Relaxed crystal structures

Sc3GaN (Pm-3m), relaxed in r2SCAN:
{"group": "Pm-3m", "cell": {"a": 4.369}, "sites": [["Sc", "3c", 0, 0.5, 0.5], ["Ga", "1a", 0, 0, 0], ["N", "1b", 0.5, 0.5, 0.5]]}

Lu3InN (Pm-3m), relaxed in r2SCAN:
{"group": "Pm-3m", "cell": {"a": 4.656}, "sites": [["Lu", "3c", 0, 0.5, 0.5], ["In", "1a", 0, 0, 0], ["N", "1b", 0.5, 0.5, 0.5]]}

Yb3InN (Pm-3m), relaxed in r2SCAN:
{"group": "Pm-3m", "cell": {"a": 4.796}, "sites": [["Yb", "3c", 0, 0.5, 0.5], ["In", "1a", 0, 0, 0], ["N", "1b", 0.5, 0.5, 0.5]]}

Sc3BSb (Pm-3m), relaxed in r2SCAN:
{"group": "Pm-3m", "cell": {"a": 4.627}, "sites": [["Sc", "3c", 0, 0.5, 0.5], ["Sb", "1a", 0, 0, 0], ["B", "1b", 0.5, 0.5, 0.5]]}

Y3InN (Pm-3m), relaxed in PBEsol:
{"group": "Pm-3m", "cell": {"a": 4.761}, "sites": [["Y", "3c", 0, 0.5, 0.5], ["In", "1a", 0, 0, 0], ["N", "1b", 0.5, 0.5, 0.5]]}
